Relaxed structures from a DFT study of P substituting for Ir at the Σ3 (112)[1-10] symmetric tilt grain boundary in CsCl-type IrAl

They can include metastable forms and reference structures, such as a clean host or a free molecule. Learned potentials proposed many of the starting structures, and made any amorphous part.

A periodic cell (Al80Ir79P), relaxed in r2SCAN with the first 24 atoms held:
160
Lattice="8.4672 5.1851 0 -8.4672 5.1851 0 0 0 24.7844" pbc="T T T"
Ir -2.117 1.778 0
Ir 2.117 1.778 0
Al -6.35 4.373 0
Al -2.117 4.373 0
Al 2.117 4.373 0
Al 6.35 4.373 0
Ir -2.117 6.963 0
Ir 2.117 6.963 0
Al 0 0.901 1.334
Al -4.234 6.087 1.334
Al 0 6.087 1.334
Al 4.234 6.087 1.334
Ir -4.233 3.48 1.367
Ir 0 3.48 1.367
Ir 4.233 3.48 1.367
Ir 0 8.665 1.367
Al 0 0.901 23.45
Ir -4.233 3.48 23.418
Ir 0 3.48 23.418
Ir 4.233 3.48 23.418
Al -4.234 6.087 23.45
Al 0 6.087 23.45
Al 4.234 6.087 23.45
Ir 0 8.665 23.418
Al -2.117 2.603 2.49
Al 2.117 2.6 2.49
Ir -6.352 5.2 2.52
Ir -2.117 5.205 2.515
Ir 2.116 5.201 2.519
Ir 6.35 5.202 2.519
Al -2.117 7.786 2.491
Al 2.116 7.785 2.491
Al -4.234 4.331 3.74
Al -0.001 4.332 3.74
Al 4.233 4.331 3.741
Al -0.002 9.515 3.742
Ir 0 1.733 3.772
Ir -4.235 6.919 3.771
Ir -0.001 6.919 3.774
Ir 4.232 6.92 3.77
Ir -2.117 3.467 4.959
Ir 2.115 3.459 4.968
Al -6.352 6.047 4.96
Al -2.118 6.049 4.961
Al 2.117 6.047 4.96
Al 6.35 6.051 4.957
Ir -2.118 8.645 4.97
Ir 2.114 8.643 4.97
Al 0 2.591 6.186
Ir -4.237 5.179 6.184
Ir 0.001 5.179 6.186
Ir 4.234 5.183 6.183
Al -4.234 7.772 6.184
Al -0.002 7.772 6.194
Al 4.235 7.775 6.184
Ir -0.002 10.363 6.189
Ir -2.113 1.733 7.381
Ir 2.114 1.718 7.4
Al -6.357 4.308 7.416
Al -2.116 4.318 7.417
Al 2.121 4.312 7.417
Al 6.352 4.322 7.422
Ir -2.117 6.902 7.403
Ir 2.118 6.902 7.404
Al -0.011 0.846 8.633
Ir -4.228 3.435 8.6
Ir -0.001 3.442 8.608
Ir 4.235 3.441 8.583
Al -4.229 6.026 8.624
Al 0.002 6.023 8.63
Al 4.249 6.031 8.633
Ir -0.013 8.613 8.613
Ir -6.351 5.145 9.828
Ir 2.132 5.155 9.849
Al -2.112 2.578 9.888
Al 2.11 2.572 9.885
Ir -2.116 5.163 9.862
Ir 6.34 5.172 9.861
Al -2.14 7.778 9.918
Al 2.149 7.755 9.893
Ir 0.004 1.703 11.022
Al 4.249 4.247 11.011
Al -4.214 4.279 11.046
Ir -4.255 6.878 10.963
Ir 0.055 6.883 10.995
Ir 4.253 6.869 11.027
Al 0.11 9.539 11.012
Al 0.025 4.286 11.056
Ir -2.067 3.403 12.393
Ir 2.204 3.413 12.392
Al -6.286 5.997 12.393
Al -2.258 5.984 12.393
Al 2.126 5.989 12.393
Al 6.373 5.965 12.393
P -1.299 8.261 12.393
Ir 2.266 8.594 12.393
Al -4.214 4.279 13.739
Al 0.026 4.286 13.73
Ir 0.005 1.704 13.764
Al 4.249 4.247 13.776
Ir -4.253 6.878 13.822
Ir 0.057 6.883 13.79
Ir 4.255 6.868 13.758
Al 0.11 9.54 13.774
Al -2.111 2.578 14.897
Al 2.111 2.573 14.9
Ir -2.115 5.163 14.923
Ir 2.133 5.155 14.937
Ir 6.34 5.172 14.924
Al -2.138 7.778 14.868
Al 2.15 7.755 14.892
Ir -6.351 5.146 14.957
Al -0.011 0.847 16.152
Ir -4.228 3.435 16.185
Ir 0 3.442 16.178
Ir 4.236 3.441 16.203
Al -4.228 6.027 16.161
Al 0.003 6.023 16.156
Al 4.25 6.032 16.152
Ir -0.012 8.613 16.173
Ir -2.113 1.733 17.404
Ir 2.115 1.718 17.385
Al -6.356 4.308 17.369
Al -2.115 4.318 17.368
Al 2.122 4.312 17.368
Al 6.353 4.322 17.363
Ir -2.116 6.902 17.383
Ir 2.118 6.902 17.381
Al 0 2.59 18.599
Ir -4.237 5.179 18.601
Ir 0.002 5.178 18.599
Ir 4.235 5.183 18.602
Al -4.233 7.772 18.601
Al -0.001 7.772 18.591
Al 4.235 7.774 18.601
Ir -0.002 10.362 18.596
Ir -2.118 3.466 19.826
Ir 2.116 3.458 19.817
Al -6.351 6.047 19.824
Al -2.117 6.049 19.824
Al 2.118 6.046 19.824
Al 6.35 6.051 19.828
Ir -2.117 8.644 19.815
Ir 2.115 8.643 19.815
Ir 0.001 1.732 21.013
Al -4.234 4.331 21.045
Al -0.001 4.33 21.045
Al 4.233 4.33 21.044
Ir -4.234 6.918 21.014
Ir 0 6.918 21.011
Ir 4.232 6.919 21.015
Al -0.001 9.514 21.043
Al -2.116 2.602 22.294
Al 2.117 2.6 22.294
Ir -6.351 5.199 22.264
Ir -2.116 5.204 22.269
Ir 2.116 5.2 22.265
Ir 6.35 5.201 22.265
Al -2.117 7.786 22.293
Al 2.116 7.785 22.294

A periodic cell (Al80Ir79P), relaxed in r2SCAN with the first 24 atoms held:
160
Lattice="8.4672 5.1851 0 -8.4672 5.1851 0 0 0 24.7844" pbc="T T T"
Ir -2.117 1.778 0
Ir 2.117 1.778 0
Al -6.35 4.373 0
Al -2.117 4.373 0
Al 2.117 4.373 0
Al 6.35 4.373 0
Ir -2.117 6.963 0
Ir 2.117 6.963 0
Al 0 0.901 1.334
Al -4.234 6.087 1.334
Al 0 6.087 1.334
Al 4.234 6.087 1.334
Ir -4.233 3.48 1.367
Ir 0 3.48 1.367
Ir 4.233 3.48 1.367
Ir 0 8.665 1.367
Al 0 0.901 23.45
Ir -4.233 3.48 23.418
Ir 0 3.48 23.418
Ir 4.233 3.48 23.418
Al -4.234 6.087 23.45
Al 0 6.087 23.45
Al 4.234 6.087 23.45
Ir 0 8.665 23.418
Al -2.117 2.603 2.494
Al 2.116 2.602 2.493
Ir -6.353 5.202 2.52
Ir -2.117 5.203 2.523
Ir 2.119 5.202 2.52
Ir 6.35 5.204 2.523
Al -2.117 7.79 2.499
Al 2.118 7.786 2.492
Al -4.234 4.335 3.743
Al 0 4.335 3.743
Al 4.236 4.331 3.745
Al -0.005 9.517 3.745
Ir -0.006 1.738 3.777
Ir -4.237 6.92 3.774
Ir 0.002 6.921 3.774
Ir 4.239 6.922 3.777
Ir -2.117 3.464 4.981
Ir 2.114 3.462 4.969
Al -6.36 6.048 4.961
Al 2.126 6.048 4.96
Al -2.117 6.061 4.968
Al 6.35 6.054 4.985
Ir -2.117 8.649 4.977
Ir 2.118 8.647 4.968
Al -4.225 2.594 6.194
Al -0.01 2.594 6.194
Al 4.234 2.594 6.191
Ir -4.236 5.19 6.19
Ir 0.002 5.19 6.189
Ir 4.25 5.177 6.19
Ir 8.451 5.177 6.19
Al -0.001 7.778 6.192
Ir 2.095 1.719 7.389
Al -6.351 4.321 7.415
Al 2.117 4.322 7.415
Al -2.117 4.361 7.419
Ir -2.117 6.929 7.408
Ir 2.139 6.904 7.389
Ir -2.117 1.749 7.478
Al 6.351 4.33 7.498
Al 0.049 0.844 8.602
Ir 4.196 3.434 8.597
Ir -4.241 3.486 8.611
Ir 0.008 3.485 8.611
Al 4.184 6.03 8.6
Al -4.256 6.065 8.639
Al 0.024 6.065 8.639
Ir 0.038 8.62 8.597
Al 2.096 2.594 9.907
Al -2.116 2.872 9.889
Ir -6.364 5.188 9.878
Ir 2.132 5.189 9.878
Ir -2.116 5.299 9.861
P 6.35 5.651 9.948
Al 2.139 7.779 9.91
Al -2.116 7.947 9.895
Ir -0.118 1.727 10.973
Al 4.283 4.307 11.044
Ir -4.238 6.933 11.015
Ir 0.004 6.932 11.017
Ir 4.359 6.908 10.969
Al -0.051 9.494 11.043
Al -4.246 4.335 11.07
Al 0.011 4.338 11.069
Ir -2.123 3.448 12.418
Ir 2.139 3.43 12.386
Al -6.361 6.026 12.383
Al -2.117 6.019 12.399
Al 2.129 6.027 12.382
Ir 2.078 8.616 12.39
Al 6.351 5.982 12.515
Ir -2.118 8.585 12.488
Al -4.247 4.285 13.73
Al 0.011 4.285 13.73
Al 4.233 4.281 13.716
Al -0.002 9.468 13.717
Ir 0.002 1.709 13.752
Ir -4.234 6.885 13.759
Ir 0.002 6.886 13.761
Ir 4.232 6.893 13.752
Al -2.116 2.58 14.896
Al 2.12 2.583 14.88
Ir -6.355 5.167 14.919
Ir -2.116 5.163 14.925
Ir 2.122 5.168 14.919
Al -2.117 7.751 14.918
Al 2.116 7.769 14.881
Ir 6.351 5.155 14.952
Al 0.004 0.852 16.137
Al -4.237 6.035 16.137
Al 0.006 6.034 16.138
Al 4.231 6.037 16.137
Ir -4.235 3.447 16.171
Ir 0.003 3.446 16.171
Ir 4.232 3.444 16.176
Ir 0.002 8.629 16.177
Ir -2.116 1.72 17.374
Ir 2.116 1.722 17.372
Al -6.351 4.319 17.358
Al -2.116 4.314 17.361
Al 2.118 4.319 17.358
Al 6.351 4.311 17.375
Ir -2.116 6.901 17.378
Ir 2.119 6.908 17.373
Al 0 2.59 18.589
Ir -4.234 5.182 18.591
Ir 0.001 5.182 18.59
Ir 4.233 5.183 18.592
Al -4.235 7.774 18.591
Al 0.002 7.774 18.59
Al 4.234 7.775 18.59
Ir 0.001 10.368 18.592
Ir -2.117 3.458 19.808
Ir 2.117 3.459 19.808
Al -6.35 6.049 19.819
Al -2.117 6.046 19.822
Al 2.117 6.048 19.819
Al 6.35 6.048 19.82
Ir -2.117 8.642 19.812
Ir 2.117 8.645 19.809
Ir 0 1.734 21.008
Al -4.234 4.33 21.04
Al 0 4.33 21.04
Al 4.232 4.33 21.04
Ir -4.234 6.919 21.009
Ir 0 6.919 21.009
Ir 4.233 6.919 21.008
Al 0 9.515 21.04
Al -2.117 2.6 22.291
Al 2.116 2.601 22.291
Ir -6.35 5.201 22.262
Ir -2.117 5.2 22.262
Ir 2.116 5.201 22.262
Ir 6.35 5.2 22.261
Al -2.117 7.785 22.293
Al 2.117 7.786 22.291

A periodic cell (Al80Ir79P), relaxed in r2SCAN with the first 24 atoms held:
160
Lattice="8.4672 5.1851 0 -8.4672 5.1851 0 0 0 24.7844" pbc="T T T"
Ir -2.117 1.778 0
Ir 2.117 1.778 0
Al -6.35 4.373 0
Al -2.117 4.373 0
Al 2.117 4.373 0
Al 6.35 4.373 0
Ir -2.117 6.963 0
Ir 2.117 6.963 0
Al 0 0.901 1.334
Al -4.234 6.087 1.334
Al 0 6.087 1.334
Al 4.234 6.087 1.334
Ir -4.233 3.48 1.367
Ir 0 3.48 1.367
Ir 4.233 3.48 1.367
Ir 0 8.665 1.367
Al 0 0.901 23.45
Ir -4.233 3.48 23.418
Ir 0 3.48 23.418
Ir 4.233 3.48 23.418
Al -4.234 6.087 23.45
Al 0 6.087 23.45
Al 4.234 6.087 23.45
Ir 0 8.665 23.418
Al -2.116 2.601 2.494
Al 2.117 2.598 2.494
Ir -6.35 5.2 2.525
Ir -2.117 5.201 2.523
Ir 2.115 5.199 2.521
Ir 6.351 5.199 2.521
Al -2.117 7.784 2.495
Al 2.116 7.787 2.494
Al -4.234 4.331 3.748
Al -0.001 4.327 3.746
Al 4.233 4.333 3.74
Al 0.001 9.513 3.747
Ir 0.001 1.73 3.776
Ir -4.234 6.917 3.775
Ir -0.001 6.916 3.776
Ir 4.233 6.929 3.762
Ir -2.113 3.456 4.976
Ir 2.115 3.455 4.975
Al -6.349 6.043 4.973
Al -2.118 6.044 4.973
Al 2.117 6.049 4.961
Al 6.351 6.049 4.961
Ir -2.116 8.64 4.975
Ir 2.113 8.641 4.979
Al 0.007 2.579 6.198
Ir -4.232 5.173 6.196
Ir 0.002 5.175 6.196
Ir 4.234 5.204 6.157
Al -4.234 7.774 6.184
Al -0.006 7.766 6.199
Al 4.234 7.775 6.192
Ir -0.002 10.36 6.197
Ir -2.114 1.716 7.413
Ir 2.126 1.706 7.42
Al -6.356 4.311 7.435
Al -2.109 4.309 7.434
Al 2.122 4.314 7.42
Al 6.346 4.314 7.421
Ir -2.123 6.891 7.419
Ir 2.114 6.901 7.414
Al 0.007 0.831 8.647
Ir -4.233 3.441 8.615
Ir 0.017 3.424 8.609
Ir 4.235 3.46 8.556
Al -0.004 6.014 8.646
Al 4.234 6.025 8.634
Ir -0.014 8.612 8.611
Al -4.232 6.054 8.675
Al -2.115 2.563 9.894
Al 2.171 2.559 9.92
Ir 2.117 5.144 9.876
Ir 6.352 5.144 9.876
Ir -6.333 5.157 9.885
Ir -2.131 5.157 9.879
Al -2.172 7.743 9.919
Al 2.115 7.748 9.896
Ir 0.005 1.694 11.015
Al -4.232 4.208 11.04
Al 4.233 4.214 11.016
Ir 4.233 6.849 11.026
Ir -0.007 6.879 11.012
Al -0.003 4.266 11.051
Al 0.002 9.45 11.053
P -4.235 6.842 11.388
Ir -2.14 3.407 12.398
Ir 2.037 3.423 12.43
Al -6.478 5.966 12.428
Al -1.992 5.965 12.425
Al 2.106 5.997 12.39
Al 6.359 5.996 12.391
Ir -2.05 8.607 12.429
Ir 2.13 8.595 12.4
Al -4.235 4.274 13.725
Al -0.007 4.297 13.738
Al 4.232 4.301 13.706
Ir -4.239 6.895 13.698
Al 0.003 9.481 13.739
Ir -0.019 1.723 13.782
Ir 0.017 6.909 13.781
Ir 4.234 6.885 13.764
Al -2.13 2.588 14.898
Al 2.111 2.59 14.894
Ir -6.345 5.177 14.927
Ir -2.123 5.176 14.926
Ir 2.12 5.173 14.927
Ir 6.346 5.173 14.928
Al -2.114 7.774 14.892
Al 2.129 7.772 14.897
Al -0.006 0.857 16.149
Al -4.234 6.036 16.147
Al 0.005 6.042 16.147
Al 4.233 6.04 16.143
Ir 4.233 3.437 16.153
Ir -4.235 3.454 16.176
Ir -0.006 3.454 16.181
Ir 0.004 8.639 16.18
Ir -2.12 1.726 17.378
Ir 2.116 1.725 17.373
Al -6.351 4.321 17.369
Al -2.118 4.321 17.369
Al 2.117 4.321 17.36
Al 6.349 4.321 17.36
Ir -2.117 6.911 17.372
Ir 2.118 6.911 17.377
Ir -0.002 0.001 18.593
Al -4.234 2.593 18.594
Al -0.001 2.594 18.594
Al 4.233 2.594 18.587
Ir -4.234 5.186 18.595
Ir 0 5.187 18.593
Ir 4.233 5.181 18.587
Al 0 7.779 18.594
Ir -2.118 3.463 19.812
Ir 2.116 3.462 19.808
Al -6.352 6.051 19.822
Al -2.117 6.051 19.822
Al 2.117 6.05 19.821
Al 6.349 6.05 19.822
Ir -2.119 8.647 19.808
Ir 2.116 8.646 19.812
Ir -0.001 1.735 21.009
Al -4.235 4.332 21.043
Al 0 4.332 21.042
Al 4.233 4.331 21.041
Ir -4.234 6.921 21.008
Ir -0.001 6.921 21.009
Ir 4.233 6.919 21.008
Al -0.001 9.517 21.042
Al -2.117 2.601 22.294
Al 2.116 2.601 22.293
Ir -6.351 5.202 22.262
Ir -2.118 5.202 22.263
Ir 2.116 5.202 22.262
Ir 6.35 5.202 22.263
Al -2.118 7.787 22.293
Al 2.117 7.787 22.293

A slab (Al80Ir79P), relaxed in r2SCAN with the first 24 atoms held:
160
Lattice="8.4672 5.1851 0 -8.4672 5.1851 0 0 0 36.31" pbc="T T F"
Al -0.002 0.932 17.431
Ir -4.236 3.514 17.407
Ir -0.002 3.514 17.407
Ir 4.231 3.514 17.407
Al -4.236 6.117 17.431
Al -0.002 6.117 17.431
Al 4.231 6.117 17.431
Ir -0.002 8.699 17.407
Ir -2.119 1.817 18.763
Ir 2.114 1.817 18.763
Al -6.353 4.407 18.77
Al -2.119 4.407 18.77
Al 2.114 4.407 18.77
Al 6.348 4.407 18.77
Ir -2.119 7.002 18.763
Ir 2.114 7.002 18.763
Al -0.002 0.924 20.101
Ir -4.236 3.503 20.126
Ir -0.002 3.503 20.126
Ir 4.231 3.503 20.126
Al -4.236 6.109 20.101
Al -0.002 6.109 20.101
Al 4.231 6.109 20.101
Ir -0.002 8.688 20.126
P 4.228 3.03 5.539
Al -6.418 5.928 6.51
Al -2.057 5.928 6.506
Al 2.123 5.975 6.481
Al 6.335 5.975 6.481
Ir -2.119 3.375 6.647
Ir 2.22 3.375 6.588
Ir -2.23 8.556 6.585
Ir 2.111 8.561 6.647
Al 0.014 4.307 7.441
Al -0.024 9.491 7.439
Al -4.237 4.286 7.478
Ir -4.238 6.79 7.627
Ir 0.013 1.684 7.683
Al 4.23 4.372 7.674
Ir -0.023 6.871 7.684
Ir 4.229 6.856 7.688
Al -2.118 2.577 8.921
Al 2.116 2.564 8.903
Al -2.125 7.75 8.903
Al 2.109 7.763 8.921
Ir -6.342 5.171 8.967
Ir -2.136 5.172 8.966
Ir 2.087 5.16 8.951
Ir 6.372 5.16 8.952
Al 0.008 0.881 10.073
Ir 4.229 3.461 10.148
Al -4.238 6.049 10.095
Al -0.017 6.067 10.073
Al 4.23 6.065 10.08
Ir -4.239 3.473 10.156
Ir -0.01 3.48 10.154
Ir -0.001 8.665 10.154
Al 2.111 4.331 11.347
Al 6.349 4.331 11.348
Ir -2.118 1.734 11.366
Ir 2.115 1.741 11.369
Al -6.354 4.329 11.353
Al -2.121 4.33 11.353
Ir -2.125 6.926 11.369
Ir 2.109 6.918 11.366
Ir -0.003 0.031 12.584
Al -4.237 2.618 12.553
Al -0.005 2.621 12.551
Al 4.23 2.617 12.563
Ir -4.238 5.213 12.591
Ir -0.006 5.216 12.584
Ir 4.229 5.213 12.583
Al -0.003 7.806 12.55
Ir -2.12 3.485 13.798
Ir 2.112 3.487 13.795
Al -6.355 6.075 13.802
Al -2.12 6.076 13.803
Al 2.113 6.076 13.801
Al 6.347 6.077 13.801
Ir -2.12 8.672 13.796
Ir 2.113 8.669 13.797
Ir -0.003 1.769 14.997
Al -4.237 4.361 15.02
Al -0.005 4.362 15.017
Al 4.23 4.363 15.018
Ir -4.237 6.955 15.001
Ir -0.004 6.955 14.997
Ir 4.231 6.953 14.998
Al -0.002 9.547 15.017
Ir -6.353 5.23 16.247
Ir -2.12 5.231 16.25
Ir 2.114 5.23 16.247
Ir 6.348 5.23 16.247
Al -2.12 2.632 16.273
Al 2.114 2.632 16.272
Al -2.119 7.817 16.272
Al 2.114 7.817 16.272
Al -2.12 2.625 21.268
Al 2.115 2.624 21.27
Ir -6.352 5.224 21.281
Ir -2.121 5.225 21.279
Ir 2.114 5.225 21.28
Ir 6.348 5.225 21.28
Al -2.12 7.809 21.27
Al 2.114 7.81 21.268
Ir -0.001 1.751 22.532
Al -0.003 4.346 22.511
Al 4.23 4.349 22.513
Al -4.237 4.351 22.523
Ir -4.237 6.94 22.535
Ir -0.006 6.936 22.533
Ir 4.23 6.939 22.529
Al -0.004 9.531 22.511
Ir -2.119 3.478 23.723
Ir 2.116 3.482 23.729
Al -6.348 6.063 23.747
Al -2.126 6.063 23.747
Al 2.113 6.066 23.747
Al 6.347 6.066 23.747
Ir -2.125 8.667 23.729
Ir 2.11 8.662 23.724
Ir -0.008 5.182 24.939
Ir 4.229 5.184 24.948
Ir -0.002 10.367 24.94
Al -4.237 2.599 24.957
Al 0.005 2.591 24.964
Al 4.229 2.599 24.982
Ir -4.238 5.189 24.954
Al -0.011 7.776 24.964
Ir -2.121 1.731 26.163
Ir 2.127 1.73 26.157
Al -6.349 4.323 26.226
Al -2.125 4.323 26.226
Al 2.124 4.322 26.237
Al 6.336 4.321 26.237
Ir -2.137 6.915 26.157
Ir 2.113 6.917 26.162
Ir -4.238 3.441 27.328
Ir 0.001 3.431 27.337
Ir -0.01 8.616 27.337
Al -0.01 0.836 27.369
Ir 4.229 3.39 27.424
Al 0.002 6.021 27.368
Al 4.229 6.041 27.395
Al -4.236 6.055 27.564
Ir -6.339 5.122 28.611
Ir -2.132 5.122 28.611
Ir 2.106 5.076 28.649
Ir 6.355 5.073 28.646
Al 2.135 2.509 28.737
Al -2.144 7.692 28.737
Al -2.101 2.556 28.797
Al 2.096 7.743 28.798
Ir 0.02 1.621 29.636
Ir -0.025 6.807 29.636
Al -4.235 4.311 29.721
Al 4.23 4.473 29.73
Ir 4.232 6.931 29.662
Al -0.015 4.21 29.814
Al 0.009 9.395 29.812

A slab (Al80Ir79P), relaxed in r2SCAN with the first 24 atoms held:
160
Lattice="8.4672 5.1851 0 -8.4672 5.1851 0 0 0 36.31" pbc="T T F"
Al -0.002 0.932 17.431
Ir -4.236 3.514 17.407
Ir -0.002 3.514 17.407
Ir 4.231 3.514 17.407
Al -4.236 6.117 17.431
Al -0.002 6.117 17.431
Al 4.231 6.117 17.431
Ir -0.002 8.699 17.407
Ir -2.119 1.817 18.763
Ir 2.114 1.817 18.763
Al -6.353 4.407 18.77
Al -2.119 4.407 18.77
Al 2.114 4.407 18.77
Al 6.348 4.407 18.77
Ir -2.119 7.002 18.763
Ir 2.114 7.002 18.763
Al -0.002 0.924 20.101
Ir -4.236 3.503 20.126
Ir -0.002 3.503 20.126
Ir 4.231 3.503 20.126
Al -4.236 6.109 20.101
Al -0.002 6.109 20.101
Al 4.231 6.109 20.101
Ir -0.002 8.688 20.126
P -4.24 3.203 5.462
Ir -2.276 3.33 6.546
Al -6.323 6.039 6.527
Al -2.155 6.038 6.524
Al 2.002 5.974 6.515
Al 6.451 5.975 6.519
Ir 2.261 8.517 6.547
Ir 2.147 3.459 6.669
Ir -2.157 8.643 6.666
Al -0.036 4.286 7.474
Al 0.024 9.47 7.485
Al 4.229 4.311 7.63
Ir 0.005 1.698 7.693
Al -4.239 4.292 7.717
Ir -4.237 6.85 7.71
Ir -0.016 6.881 7.693
Al -2.198 2.549 8.867
Al 2.108 2.59 8.933
Ir -6.381 5.156 8.942
Ir -2.094 5.153 8.941
Al 2.189 7.736 8.867
Al -2.118 7.775 8.932
Ir 2.113 5.197 8.969
Ir 6.343 5.195 8.97
Al 4.229 6.106 9.972
Al -0.013 0.877 10.083
Al -4.237 6.072 10.093
Al 0.005 6.062 10.082
Ir -4.239 3.473 10.172
Ir -0.029 3.462 10.155
Ir 4.229 3.496 10.164
Ir 0.02 8.648 10.154
Al 2.102 4.333 11.347
Al 6.358 4.333 11.348
Ir -2.137 1.734 11.37
Ir 2.11 1.736 11.366
Al -6.35 4.332 11.352
Al -2.124 4.331 11.352
Ir -2.117 6.921 11.364
Ir 2.128 6.921 11.37
Al -0.013 2.615 12.548
Al 0.007 7.801 12.548
Ir -0.002 0.028 12.584
Al -4.237 2.614 12.569
Al 4.23 2.623 12.559
Ir -4.236 5.226 12.599
Ir -0.005 5.212 12.582
Ir 4.229 5.209 12.584
Ir -2.12 3.485 13.798
Ir 2.107 3.483 13.796
Al -6.353 6.078 13.804
Al -2.12 6.078 13.804
Al 2.118 6.074 13.795
Al 6.343 6.074 13.795
Ir -2.114 8.668 13.796
Ir 2.114 8.671 13.799
Ir -0.006 1.767 14.997
Al -4.236 4.365 15.021
Al -0.002 4.361 15.017
Al 4.231 4.364 15.011
Ir -4.237 6.96 15.005
Ir 0 6.951 14.996
Ir 4.23 6.955 15.002
Al -0.004 9.546 15.017
Ir -6.354 5.23 16.248
Ir -2.118 5.229 16.247
Ir 2.115 5.23 16.247
Ir 6.347 5.23 16.247
Al -2.119 2.631 16.271
Al 2.113 2.633 16.27
Al -2.118 7.818 16.27
Al 2.114 7.816 16.271
Al -2.119 2.626 21.268
Al 2.115 2.626 21.269
Ir -6.353 5.228 21.278
Ir -2.119 5.228 21.278
Ir 2.114 5.228 21.278
Ir 6.348 5.228 21.279
Al -2.12 7.811 21.269
Al 2.114 7.811 21.269
Ir -0.003 1.754 22.534
Al -4.237 4.349 22.512
Al -0.003 4.35 22.512
Al 4.23 4.349 22.512
Ir -4.237 6.938 22.534
Ir -0.003 6.939 22.534
Ir 4.23 6.939 22.534
Al -0.004 9.535 22.512
Ir -2.121 3.487 23.723
Ir 2.112 3.487 23.723
Al -6.354 6.069 23.748
Al -2.12 6.069 23.748
Al 2.114 6.07 23.748
Al 6.347 6.069 23.748
Ir -2.121 8.672 23.723
Ir 2.112 8.672 23.723
Ir -4.238 5.186 24.945
Ir -0.004 5.186 24.945
Ir 4.229 5.186 24.945
Ir 8.463 5.186 24.945
Al -4.237 2.599 24.966
Al -0.003 2.599 24.966
Al 4.23 2.599 24.966
Al -0.003 7.784 24.966
Ir -2.121 1.741 26.157
Ir 2.113 1.741 26.157
Al -6.354 4.328 26.241
Al -2.12 4.328 26.241
Al 2.113 4.328 26.241
Al 6.347 4.328 26.241
Ir -2.121 6.926 26.157
Ir 2.113 6.926 26.157
Al -0.003 0.839 27.389
Ir -4.237 3.435 27.351
Ir -0.004 3.435 27.351
Ir 4.23 3.435 27.351
Al -4.236 6.024 27.389
Al -0.003 6.024 27.389
Al 4.231 6.024 27.389
Ir -0.004 8.62 27.351
Ir -6.35 5.106 28.639
Ir -2.117 5.106 28.639
Ir 2.117 5.106 28.639
Ir 6.351 5.106 28.64
Al -2.119 2.563 28.804
Al 2.115 2.563 28.804
Al -2.119 7.748 28.805
Al 2.115 7.748 28.804
Ir -0.001 1.633 29.66
Ir -4.234 6.818 29.66
Ir -0.001 6.818 29.66
Ir 4.233 6.818 29.66
Al -4.233 4.229 29.813
Al 0.001 4.229 29.813
Al 4.234 4.229 29.813
Al 0.001 9.414 29.813
